Relaxed point defects in Ta2NbC2 (C2/c)

Each is one defect in a periodic cell, named by the atoms that it adds and removes. Nearby atoms may have rearranged, and its site needn't be the most stable one. Unless it was free, the lattice is the bulk crystal's, which may come from another functional.

One interstitial Ni atom (C28Nb14NiTa28), relaxed in r2SCAN with the lattice free:
71
Lattice="0.0016 -9.3977 0.0004 -9.0018 0.0017 -5.1133 1.1219 4.699 -10.2222" pbc="T T T"
C -7.478 -5.518 -12.761
C -4.734 -3.922 -12.794
C -4.767 -0.78 -12.792
C -7.446 0.812 -12.768
Nb -6.599 -3.99 -11.519
Ta -3.886 -2.339 -11.51
Ta -6.6 -0.692 -11.519
Nb -3.882 0.722 -11.515
Ta -6.582 2.358 -11.489
Ta -3.881 3.994 -11.515
C -5.695 -5.481 -10.231
C -3.01 -3.928 -10.235
Ni -0.25 -2.352 -10.236
C -8.431 -0.784 -10.242
C -2.982 -0.772 -10.237
C -5.728 0.777 -10.229
C -0.269 0.803 -10.237
C -0.232 3.891 -10.237
Nb -7.556 -5.398 -8.971
Nb -2.104 -5.42 -8.955
Ta -4.84 -4.015 -8.956
Ta -7.564 -2.362 -8.96
Nb -4.841 -0.705 -8.956
Ta -7.558 0.679 -8.97
Ta -2.107 0.699 -8.955
Ta 0.666 -4.078 -8.92
Ta -2.181 -2.363 -8.904
Nb 0.658 -0.645 -8.921
Ta -4.83 2.337 -8.947
Ta 0.644 2.335 -8.946
C -3.962 -5.486 -7.677
C -6.661 -3.915 -7.687
C -1.202 -3.932 -7.67
C -6.693 -0.788 -7.686
C -1.236 -0.773 -7.668
C -3.932 0.784 -7.678
Ta -8.443 -7.038 -6.46
Ta -3.059 -7.039 -6.404
Ta -5.783 -5.386 -6.407
Ta -0.331 -5.407 -6.391
Nb -8.519 -3.982 -6.409
Nb -3.067 -4.003 -6.393
Ta -5.795 -2.34 -6.417
Ta -0.338 -2.341 -6.391
Ta -8.517 -0.703 -6.409
Ta -3.066 -0.682 -6.394
Nb -5.784 0.702 -6.409
Nb -0.331 0.722 -6.39
C -7.641 -8.629 -5.126
C -7.613 -5.473 -5.129
C -2.161 -5.483 -5.123
C -4.928 -3.92 -5.133
C 0.54 -3.92 -5.127
C -4.897 -0.781 -5.135
C -2.194 0.78 -5.122
Ta -6.737 -7.062 -3.854
Ta -1.283 -7.062 -3.86
Ta -1.291 -3.997 -3.86
Ta -4.043 -2.361 -3.875
Nb -1.291 -0.727 -3.861
Ta -4.023 -8.709 -3.845
Nb -4.024 -5.411 -3.845
Ta -6.743 -3.998 -3.85
Nb -6.743 -0.726 -3.849
C -0.419 -5.471 -2.581
C -3.145 -3.884 -2.603
C -3.179 -0.815 -2.596
C -0.387 0.768 -2.583
Nb -2.279 -8.758 -1.33
Ta -2.288 -5.325 -1.33
Ta -2.266 -2.34 -1.305
